Relaxed structures from a DFT study of a neutral Ge atom on Si's site in clean Si(001)-2×1, with its top layer of Ge

They can include metastable forms and reference structures, such as a clean host or a free molecule. Learned potentials proposed many of the starting structures, and made any amorphous part.

A slab (Ge17H32Si207), relaxed in r2SCAN+rVV10 with the first 64 atoms held:
256
Lattice="15.3748 0 0 0 15.3748 0 0 0 32.5" pbc="T T F"
H 1.133 1.922 6
H 2.711 1.922 6
H 4.977 1.922 6
H 6.554 1.922 6
H 8.82 1.922 6
H 10.398 1.922 6
H 12.664 1.922 6
H 14.242 1.922 6
H 1.133 5.766 6
H 2.711 5.766 6
H 4.977 5.766 6
H 6.554 5.766 6
H 8.82 5.766 6
H 10.398 5.766 6
H 12.664 5.766 6
H 14.242 5.766 6
H 1.133 9.609 6
H 2.711 9.609 6
H 4.977 9.609 6
H 6.554 9.609 6
H 8.82 9.609 6
H 10.398 9.609 6
H 12.664 9.609 6
H 14.242 9.609 6
H 1.133 13.453 6
H 2.711 13.453 6
H 4.977 13.453 6
H 6.554 13.453 6
H 8.82 13.453 6
H 10.398 13.453 6
H 12.664 13.453 6
H 14.242 13.453 6
Si 0 1.922 6.968
Si 3.844 1.922 6.968
Si 7.687 1.922 6.968
Si 11.531 1.922 6.968
Si 0 5.766 6.968
Si 3.844 5.766 6.968
Si 7.687 5.766 6.968
Si 11.531 5.766 6.968
Si 0 9.609 6.968
Si 3.844 9.609 6.968
Si 7.687 9.609 6.968
Si 11.531 9.609 6.968
Si 0 13.453 6.968
Si 3.844 13.453 6.968
Si 7.687 13.453 6.968
Si 11.531 13.453 6.968
Si 0 0 8.327
Si 3.844 0 8.327
Si 7.687 0 8.327
Si 11.531 0 8.327
Si 0 3.844 8.327
Si 3.844 3.844 8.327
Si 7.687 3.844 8.327
Si 11.531 3.844 8.327
Si 0 7.687 8.327
Si 3.844 7.687 8.327
Si 7.687 7.687 8.327
Si 11.531 7.687 8.327
Si 0 11.531 8.327
Si 3.844 11.531 8.327
Si 7.687 11.531 8.327
Si 11.531 11.531 8.327
Si 1.922 0 9.682
Si 5.766 0 9.687
Si 9.609 0 9.681
Si 13.453 0 9.687
Si 1.922 3.844 9.681
Si 5.765 3.844 9.687
Si 9.609 3.844 9.681
Si 13.453 3.844 9.687
Si 1.922 7.687 9.682
Si 5.766 7.687 9.687
Si 9.609 7.687 9.681
Si 13.453 7.687 9.687
Si 1.922 11.531 9.682
Si 5.765 11.531 9.687
Si 9.609 11.531 9.681
Si 13.453 11.531 9.687
Si 1.922 1.922 11.038
Si 5.766 1.922 11.048
Si 9.609 1.922 11.038
Si 13.453 1.922 11.048
Si 1.922 5.766 11.037
Si 5.766 5.766 11.048
Si 9.609 5.766 11.037
Si 13.453 5.766 11.048
Si 1.922 9.609 11.038
Si 5.766 9.609 11.048
Si 9.609 9.609 11.038
Si 13.453 9.609 11.048
Si 1.922 13.453 11.037
Si 5.766 13.453 11.048
Si 9.609 13.453 11.037
Si 13.452 13.453 11.047
Si 0.006 1.921 12.401
Si 3.838 1.922 12.401
Si 7.693 1.921 12.401
Si 11.525 1.922 12.401
Si 0.006 5.765 12.401
Si 3.838 5.766 12.401
Si 7.694 5.765 12.401
Si 11.525 5.766 12.401
Si 0.006 9.609 12.401
Si 3.838 9.61 12.401
Si 7.693 9.609 12.401
Si 11.525 9.61 12.401
Si 0.006 13.453 12.4
Si 3.838 13.453 12.402
Si 7.694 13.453 12.401
Si 11.525 13.453 12.401
Si 0.006 -0.001 13.76
Si 3.832 0.001 13.76
Si 7.693 0 13.761
Si 11.518 0.001 13.76
Si 0.013 3.843 13.76
Si 3.838 3.844 13.761
Si 7.701 3.843 13.76
Si 11.525 3.844 13.761
Si 0.006 7.687 13.76
Si 3.831 7.688 13.76
Si 7.693 7.687 13.761
Si 11.518 7.688 13.76
Si 0.013 11.531 13.759
Si 3.839 11.531 13.761
Si 7.701 11.531 13.76
Si 11.525 11.532 13.761
Si 1.918 -0.001 15.138
Si 5.762 0 15.1
Si 9.605 0 15.139
Si 13.448 0 15.099
Si 1.926 3.844 15.138
Si 5.771 3.844 15.1
Si 9.613 3.844 15.139
Si 13.458 3.844 15.1
Si 1.918 7.687 15.138
Si 5.761 7.687 15.1
Si 9.605 7.687 15.139
Si 13.448 7.687 15.099
Si 1.926 11.532 15.138
Si 5.771 11.531 15.1
Si 9.613 11.531 15.14
Si 13.457 11.531 15.099
Si 13.453 1.921 16.45
Si 13.452 9.609 16.45
Si 13.454 13.453 16.45
Si 1.921 1.921 16.504
Si 5.767 1.922 16.452
Si 9.609 1.922 16.507
Si 1.922 5.765 16.506
Si 5.766 5.766 16.451
Si 9.609 5.766 16.507
Si 13.452 5.766 16.451
Si 1.92 9.61 16.504
Si 5.766 9.609 16.451
Si 9.609 9.609 16.507
Si 1.924 13.453 16.506
Si 5.767 13.453 16.451
Si 9.61 13.453 16.507
Si 3.871 1.919 17.835
Si 7.659 1.924 17.84
Si 11.561 1.921 17.837
Si 15.346 1.922 17.836
Si 3.872 5.766 17.837
Si 7.659 5.765 17.839
Si 11.56 5.766 17.839
Si 15.346 5.765 17.837
Si 3.87 9.611 17.835
Si 7.659 9.61 17.839
Si 11.56 9.608 17.837
Si 15.345 9.61 17.836
Si 3.874 13.453 17.838
Si 7.66 13.454 17.84
Si 11.561 13.454 17.837
Si 15.347 13.452 17.836
Si 3.913 0 19.198
Si 7.665 0.002 19.198
Si 11.599 0 19.197
Si 15.352 -0.001 19.194
Si 3.866 3.841 19.192
Si 7.622 3.846 19.201
Si 11.556 3.842 19.196
Si 15.307 3.843 19.196
Si 3.906 7.69 19.193
Si 7.662 7.686 19.198
Si 11.596 7.687 19.199
Si 15.347 7.688 19.194
Si 3.869 11.531 19.196
Si 7.622 11.531 19.198
Si 11.558 11.532 19.193
Si 15.309 11.531 19.196
Si 1.948 0 20.461
Si 9.637 0.004 20.464
Si 1.896 3.843 20.46
Si 9.587 3.846 20.466
Si 1.943 7.689 20.459
Si 9.633 7.687 20.466
Si 1.898 11.532 20.461
Si 9.588 11.531 20.46
Si 5.795 0.002 20.647
Si 5.734 3.84 20.642
Si 13.426 3.842 20.644
Si 5.787 7.693 20.64
Si 13.478 7.685 20.646
Si 5.739 11.531 20.646
Si 13.428 11.53 20.642
Si 13.483 15.373 20.642
Si 1.925 1.921 21.801
Si 9.614 1.926 21.809
Si 1.911 5.767 21.799
Si 9.62 5.766 21.805
Si 1.923 9.61 21.802
Si 9.611 9.611 21.803
Si 1.924 13.453 21.803
Si 9.612 13.453 21.801
Si 5.77 1.923 22.042
Si 13.458 1.919 22.033
Si 5.726 5.769 22.018
Si 13.449 5.763 22.039
Si 5.767 9.61 22.04
Si 13.454 9.61 22.033
Si 5.767 13.453 22.036
Si 13.456 13.451 22.034
Si 3.768 1.793 23.305
Si 11.466 1.789 23.304
Si 0.081 2.046 23.301
Si 7.771 2.041 23.312
Si 0.072 5.633 23.303
Ge 7.731 5.631 23.342
Si 3.748 5.897 23.301
Si 11.454 5.889 23.309
Si 3.767 9.479 23.305
Si 11.458 9.48 23.302
Si 0.077 9.736 23.301
Si 7.769 9.748 23.303
Si 0.078 13.321 23.303
Si 7.766 13.32 23.302
Si 3.769 13.582 23.304
Si 11.457 13.578 23.301
Ge 2.904 3.842 24.116
Ge 10.603 3.831 24.127
Ge 0.934 7.685 24.115
Ge 8.641 7.715 24.144
Ge 2.908 11.531 24.115
Ge 10.595 11.53 24.115
Ge 0.939 15.371 24.115
Ge 8.632 15.365 24.11
Ge 3.32 -0.001 24.914
Ge 0.524 3.84 24.911
Ge 3.314 7.687 24.916
Ge 11.027 7.691 24.918
Ge 0.527 11.528 24.913
Ge 8.216 11.535 24.916
Ge 11.011 15.37 24.912
Ge 8.229 3.794 24.967

A slab (Ge17H32Si207), relaxed in r2SCAN+rVV10 with the first 64 atoms held:
256
Lattice="15.3748 0 0 0 15.3748 0 0 0 32.5" pbc="T T F"
H 1.133 1.922 6
H 2.711 1.922 6
H 4.977 1.922 6
H 6.554 1.922 6
H 8.82 1.922 6
H 10.398 1.922 6
H 12.664 1.922 6
H 14.242 1.922 6
H 1.133 5.766 6
H 2.711 5.766 6
H 4.977 5.766 6
H 6.554 5.766 6
H 8.82 5.766 6
H 10.398 5.766 6
H 12.664 5.766 6
H 14.242 5.766 6
H 1.133 9.609 6
H 2.711 9.609 6
H 4.977 9.609 6
H 6.554 9.609 6
H 8.82 9.609 6
H 10.398 9.609 6
H 12.664 9.609 6
H 14.242 9.609 6
H 1.133 13.453 6
H 2.711 13.453 6
H 4.977 13.453 6
H 6.554 13.453 6
H 8.82 13.453 6
H 10.398 13.453 6
H 12.664 13.453 6
H 14.242 13.453 6
Si 0 1.922 6.968
Si 3.844 1.922 6.968
Si 7.687 1.922 6.968
Si 11.531 1.922 6.968
Si 0 5.766 6.968
Si 3.844 5.766 6.968
Si 7.687 5.766 6.968
Si 11.531 5.766 6.968
Si 0 9.609 6.968
Si 3.844 9.609 6.968
Si 7.687 9.609 6.968
Si 11.531 9.609 6.968
Si 0 13.453 6.968
Si 3.844 13.453 6.968
Si 7.687 13.453 6.968
Si 11.531 13.453 6.968
Si 0 0 8.327
Si 3.844 0 8.327
Si 7.687 0 8.327
Si 11.531 0 8.327
Si 0 3.844 8.327
Si 3.844 3.844 8.327
Si 7.687 3.844 8.327
Si 11.531 3.844 8.327
Si 0 7.687 8.327
Si 3.844 7.687 8.327
Si 7.687 7.687 8.327
Si 11.531 7.687 8.327
Si 0 11.531 8.327
Si 3.844 11.531 8.327
Si 7.687 11.531 8.327
Si 11.531 11.531 8.327
Si 1.922 0 9.682
Si 5.765 0 9.687
Si 9.609 0 9.681
Si 13.453 0 9.687
Si 1.922 3.844 9.682
Si 5.766 3.844 9.687
Si 9.609 3.844 9.682
Si 13.453 3.844 9.687
Si 1.922 7.687 9.681
Si 5.765 7.687 9.687
Si 9.609 7.687 9.681
Si 13.453 7.687 9.687
Si 1.922 11.531 9.682
Si 5.766 11.531 9.687
Si 9.609 11.531 9.681
Si 13.453 11.531 9.687
Si 1.922 1.922 11.038
Si 5.766 1.922 11.048
Si 9.609 1.922 11.038
Si 13.453 1.922 11.048
Si 1.922 5.766 11.038
Si 5.766 5.766 11.048
Si 9.609 5.766 11.038
Si 13.453 5.766 11.048
Si 1.922 9.609 11.037
Si 5.766 9.609 11.048
Si 9.609 9.609 11.037
Si 13.453 9.609 11.048
Si 1.922 13.453 11.038
Si 5.766 13.453 11.048
Si 9.609 13.453 11.037
Si 13.452 13.453 11.047
Si 0.006 1.922 12.401
Si 3.838 1.922 12.401
Si 7.694 1.922 12.402
Si 11.525 1.922 12.402
Si 0.006 5.765 12.401
Si 3.838 5.766 12.401
Si 7.693 5.765 12.401
Si 11.525 5.766 12.401
Si 0.006 9.609 12.401
Si 3.838 9.609 12.401
Si 7.694 9.609 12.401
Si 11.525 9.609 12.401
Si 0.006 13.452 12.4
Si 3.838 13.453 12.401
Si 7.693 13.452 12.401
Si 11.525 13.453 12.401
Si 0.013 -0.001 13.759
Si 3.839 0.001 13.761
Si 7.701 0 13.76
Si 11.525 0 13.761
Si 0.006 3.843 13.76
Si 3.831 3.844 13.76
Si 7.693 3.843 13.761
Si 11.518 3.844 13.76
Si 0.013 7.687 13.76
Si 3.838 7.688 13.761
Si 7.701 7.687 13.76
Si 11.525 7.688 13.761
Si 0.006 11.531 13.76
Si 3.832 11.531 13.76
Si 7.693 11.531 13.761
Si 11.518 11.531 13.76
Si 1.926 -0.001 15.138
Si 5.771 0 15.1
Si 9.613 0 15.14
Si 13.457 0 15.099
Si 1.918 3.844 15.138
Si 5.761 3.844 15.1
Si 9.605 3.844 15.14
Si 13.448 3.844 15.099
Si 1.926 7.688 15.138
Si 5.771 7.687 15.1
Si 9.613 7.687 15.14
Si 13.458 7.687 15.099
Si 1.918 11.532 15.138
Si 5.762 11.531 15.101
Si 9.605 11.531 15.139
Si 13.448 11.531 15.099
Si 13.452 1.922 16.449
Si 13.453 9.61 16.449
Si 13.454 13.453 16.45
Si 1.92 1.921 16.504
Si 5.766 1.922 16.451
Si 9.609 1.922 16.507
Si 1.922 5.766 16.506
Si 5.766 5.766 16.451
Si 9.609 5.765 16.507
Si 13.452 5.766 16.451
Si 1.921 9.61 16.505
Si 5.767 9.609 16.451
Si 9.609 9.609 16.507
Si 1.924 13.453 16.506
Si 5.767 13.453 16.452
Si 9.609 13.452 16.507
Si 3.87 1.921 17.835
Si 7.658 1.922 17.839
Si 11.56 1.922 17.837
Si 15.345 1.922 17.836
Si 3.872 5.765 17.837
Si 7.659 5.766 17.839
Si 11.56 5.764 17.839
Si 15.346 5.767 17.837
Si 3.871 9.612 17.835
Si 7.659 9.607 17.84
Si 11.56 9.61 17.837
Si 15.346 9.61 17.836
Si 3.874 13.452 17.839
Si 7.66 13.453 17.84
Si 11.561 13.451 17.837
Si 15.348 13.454 17.836
Si 3.869 0.001 19.196
Si 7.622 0 19.199
Si 11.558 -0.001 19.193
Si 15.309 0 19.196
Si 3.906 3.841 19.193
Si 7.662 3.845 19.198
Si 11.596 3.843 19.199
Si 15.347 3.844 19.194
Si 3.866 7.69 19.193
Si 7.622 7.686 19.201
Si 11.556 7.688 19.196
Si 15.307 7.688 19.196
Si 3.913 11.531 19.198
Si 7.665 11.529 19.198
Si 11.599 11.53 19.197
Si 15.352 11.532 19.193
Si 1.898 0.002 20.462
Si 9.588 -0.001 20.46
Si 1.943 3.844 20.459
Si 9.633 3.843 20.466
Si 1.896 7.69 20.46
Si 9.587 7.684 20.466
Si 1.948 11.533 20.461
Si 9.637 11.527 20.464
Si 5.739 0 20.646
Si 13.428 0 20.642
Si 5.786 3.839 20.641
Si 13.478 3.846 20.646
Si 5.734 7.69 20.643
Si 13.426 7.688 20.644
Si 5.795 11.529 20.647
Si 13.483 11.533 20.642
Si 1.922 1.924 21.803
Si 9.611 1.919 21.803
Si 1.91 5.766 21.798
Si 9.62 5.764 21.805
Si 1.925 9.612 21.802
Si 9.614 9.605 21.808
Si 1.924 13.455 21.802
Si 9.611 13.452 21.801
Si 5.766 1.922 22.04
Si 13.454 1.921 22.033
Si 5.726 5.762 22.019
Si 13.449 5.768 22.038
Si 5.77 9.608 22.042
Si 13.458 9.612 22.032
Si 5.767 13.452 22.037
Si 13.455 13.454 22.034
Si 0.076 1.792 23.302
Si 7.769 1.784 23.303
Si 3.766 2.051 23.304
Si 11.459 2.051 23.302
Si 3.747 5.633 23.302
Si 11.454 5.642 23.309
Si 0.071 5.894 23.303
Ge 7.732 5.9 23.343
Si 0.079 9.481 23.302
Si 7.772 9.491 23.311
Si 3.768 9.738 23.305
Si 11.466 9.743 23.304
Si 3.768 13.324 23.305
Si 11.457 13.327 23.301
Si 0.079 13.582 23.302
Si 7.766 13.586 23.303
Ge 2.907 -0.001 24.114
Ge 10.594 0.001 24.114
Ge 0.933 3.843 24.116
Ge 8.642 3.816 24.144
Ge 2.902 7.688 24.115
Ge 10.604 7.7 24.126
Ge 0.939 11.531 24.116
Ge 8.632 11.541 24.111
Ge 0.527 -0.001 24.912
Ge 3.313 3.843 24.916
Ge 11.028 3.84 24.918
Ge 0.523 7.688 24.911
Ge 3.319 11.531 24.914
Ge 11.012 11.536 24.912
Ge 8.215 15.371 24.916
Ge 8.232 7.738 24.966

A slab (Ge17H32Si207), relaxed in r2SCAN+rVV10 with the first 64 atoms held:
256
Lattice="15.3748 0 0 0 15.3748 0 0 0 32.5" pbc="T T F"
H 1.133 1.922 6
H 2.711 1.922 6
H 4.977 1.922 6
H 6.554 1.922 6
H 8.82 1.922 6
H 10.398 1.922 6
H 12.664 1.922 6
H 14.242 1.922 6
H 1.133 5.766 6
H 2.711 5.766 6
H 4.977 5.766 6
H 6.554 5.766 6
H 8.82 5.766 6
H 10.398 5.766 6
H 12.664 5.766 6
H 14.242 5.766 6
H 1.133 9.609 6
H 2.711 9.609 6
H 4.977 9.609 6
H 6.554 9.609 6
H 8.82 9.609 6
H 10.398 9.609 6
H 12.664 9.609 6
H 14.242 9.609 6
H 1.133 13.453 6
H 2.711 13.453 6
H 4.977 13.453 6
H 6.554 13.453 6
H 8.82 13.453 6
H 10.398 13.453 6
H 12.664 13.453 6
H 14.242 13.453 6
Si 0 1.922 6.968
Si 3.844 1.922 6.968
Si 7.687 1.922 6.968
Si 11.531 1.922 6.968
Si 0 5.766 6.968
Si 3.844 5.766 6.968
Si 7.687 5.766 6.968
Si 11.531 5.766 6.968
Si 0 9.609 6.968
Si 3.844 9.609 6.968
Si 7.687 9.609 6.968
Si 11.531 9.609 6.968
Si 0 13.453 6.968
Si 3.844 13.453 6.968
Si 7.687 13.453 6.968
Si 11.531 13.453 6.968
Si 0 0 8.327
Si 3.844 0 8.327
Si 7.687 0 8.327
Si 11.531 0 8.327
Si 0 3.844 8.327
Si 3.844 3.844 8.327
Si 7.687 3.844 8.327
Si 11.531 3.844 8.327
Si 0 7.687 8.327
Si 3.844 7.687 8.327
Si 7.687 7.687 8.327
Si 11.531 7.687 8.327
Si 0 11.531 8.327
Si 3.844 11.531 8.327
Si 7.687 11.531 8.327
Si 11.531 11.531 8.327
Si 1.922 0 9.682
Si 5.766 0 9.687
Si 9.609 0 9.682
Si 13.453 0 9.687
Si 1.922 3.844 9.682
Si 5.765 3.844 9.687
Si 9.609 3.844 9.682
Si 13.453 3.844 9.687
Si 1.922 7.687 9.682
Si 5.766 7.687 9.687
Si 9.609 7.687 9.682
Si 13.453 7.687 9.687
Si 1.922 11.531 9.682
Si 5.765 11.531 9.687
Si 9.609 11.531 9.682
Si 13.453 11.531 9.687
Si 1.922 1.922 11.038
Si 5.766 1.922 11.048
Si 9.609 1.922 11.038
Si 13.453 1.922 11.048
Si 1.922 5.766 11.038
Si 5.766 5.766 11.048
Si 9.609 5.766 11.038
Si 13.453 5.766 11.048
Si 1.922 9.609 11.038
Si 5.766 9.609 11.048
Si 9.609 9.609 11.038
Si 13.453 9.609 11.048
Si 1.922 13.453 11.038
Si 5.766 13.453 11.048
Si 9.609 13.453 11.038
Si 13.453 13.453 11.047
Si 0.006 1.922 12.401
Si 3.838 1.922 12.401
Si 7.693 1.921 12.401
Si 11.525 1.923 12.401
Si 0.006 5.765 12.401
Si 3.838 5.766 12.402
Si 7.693 5.765 12.402
Si 11.525 5.766 12.401
Si 0.006 9.609 12.401
Si 3.838 9.61 12.401
Si 7.693 9.609 12.401
Si 11.525 9.61 12.401
Si 0.005 13.453 12.401
Si 3.838 13.453 12.401
Si 7.693 13.453 12.401
Si 11.526 13.453 12.401
Si 0.005 -0.001 13.76
Si 3.831 0.001 13.76
Si 7.693 0 13.76
Si 11.519 0 13.759
Si 0.013 3.843 13.76
Si 3.838 3.844 13.761
Si 7.7 3.843 13.76
Si 11.525 3.844 13.761
Si 0.006 7.687 13.761
Si 3.831 7.688 13.76
Si 7.693 7.687 13.761
Si 11.518 7.688 13.76
Si 0.012 11.531 13.759
Si 3.838 11.532 13.76
Si 7.7 11.531 13.76
Si 11.526 11.532 13.76
Si 1.917 -0.001 15.138
Si 5.761 0 15.1
Si 9.606 -0.001 15.138
Si 13.448 0.001 15.1
Si 1.926 3.844 15.139
Si 5.77 3.844 15.1
Si 9.613 3.844 15.139
Si 13.458 3.844 15.1
Si 1.918 7.687 15.139
Si 5.761 7.688 15.1
Si 9.605 7.687 15.139
Si 13.448 7.687 15.1
Si 1.925 11.532 15.138
Si 5.77 11.531 15.1
Si 9.614 11.532 15.138
Si 13.458 11.531 15.1
Si 13.453 13.453 16.45
Si 1.92 1.92 16.504
Si 5.766 1.922 16.452
Si 9.61 1.921 16.505
Si 13.453 1.922 16.452
Si 1.923 5.765 16.508
Si 5.766 5.766 16.451
Si 9.609 5.766 16.507
Si 13.453 5.766 16.451
Si 1.921 9.61 16.505
Si 5.765 9.609 16.451
Si 9.611 9.611 16.504
Si 13.453 9.609 16.452
Si 1.923 13.453 16.506
Si 5.766 13.453 16.451
Si 9.609 13.453 16.506
Si 3.87 1.919 17.835
Si 7.661 1.921 17.836
Si 11.559 1.921 17.838
Si 15.346 1.923 17.838
Si 3.874 5.766 17.839
Si 7.658 5.765 17.839
Si 11.56 5.766 17.838
Si 15.346 5.765 17.838
Si 3.87 9.61 17.836
Si 7.661 9.613 17.835
Si 11.56 9.608 17.838
Si 15.346 9.61 17.838
Si 3.873 13.453 17.838
Si 7.658 13.453 17.838
Si 11.56 13.454 17.836
Si 15.346 13.452 17.836
Si 3.91 -0.001 19.198
Si 7.662 0 19.197
Si 11.597 -0.001 19.197
Si 15.35 -0.001 19.194
Si 3.865 3.84 19.193
Si 7.624 3.841 19.196
Si 11.555 3.844 19.197
Si 15.309 3.844 19.199
Si 3.908 7.69 19.196
Si 7.666 7.691 19.193
Si 11.598 7.686 19.198
Si 15.351 7.687 19.197
Si 3.869 11.531 19.197
Si 7.621 11.532 19.198
Si 11.556 11.532 19.194
Si 15.309 11.532 19.196
Si 1.945 -0.001 20.461
Si 9.633 0.001 20.462
Si 1.897 3.844 20.465
Si 9.585 3.846 20.466
Si 1.946 7.686 20.465
Si 9.634 7.687 20.465
Si 1.898 11.532 20.462
Si 9.586 11.532 20.461
Si 13.48 -0.001 20.642
Si 5.738 3.818 20.632
Si 13.426 3.844 20.645
Si 5.793 7.713 20.632
Si 13.48 7.687 20.645
Si 5.739 11.533 20.648
Si 13.426 11.532 20.642
Si 5.792 15.373 20.648
Si 1.92 1.92 21.802
Si 9.609 1.922 21.803
Si 1.915 5.765 21.81
Si 9.617 5.767 21.811
Si 1.923 9.61 21.803
Si 9.612 9.611 21.801
Si 1.922 13.453 21.804
Si 9.609 13.454 21.803
Si 5.765 1.916 22.041
Si 13.452 1.92 22.033
Si 13.453 5.765 22.038
Si 5.767 9.615 22.042
Si 13.454 9.611 22.033
Si 5.766 13.453 22.038
Si 13.453 13.453 22.036
Ge 5.766 5.766 22.055
Si 3.76 1.798 23.306
Si 11.455 1.795 23.301
Si 0.074 2.044 23.301
Si 7.767 2.05 23.307
Si 0.07 5.631 23.309
Si 7.798 5.631 23.339
Si 3.733 5.899 23.338
Si 11.462 5.899 23.309
Si 3.765 9.482 23.307
Si 11.458 9.486 23.301
Si 0.077 9.736 23.3
Si 7.771 9.732 23.305
Si 0.076 13.32 23.304
Si 7.765 13.321 23.304
Si 3.767 13.585 23.305
Si 11.455 13.585 23.303
Ge 2.887 3.84 24.133
Ge 10.603 3.845 24.121
Ge 0.928 7.685 24.121
Ge 8.645 7.69 24.133
Ge 2.907 11.534 24.115
Ge 10.596 11.535 24.115
Ge 0.936 15.37 24.116
Ge 8.625 15.372 24.115
Ge 3.316 0.002 24.914
Ge 11.006 0.003 24.913
Ge 0.506 3.833 24.917
Ge 8.229 3.828 24.933
Ge 3.302 7.702 24.932
Ge 11.027 7.697 24.917
Ge 0.526 11.527 24.913
Ge 8.216 11.528 24.914
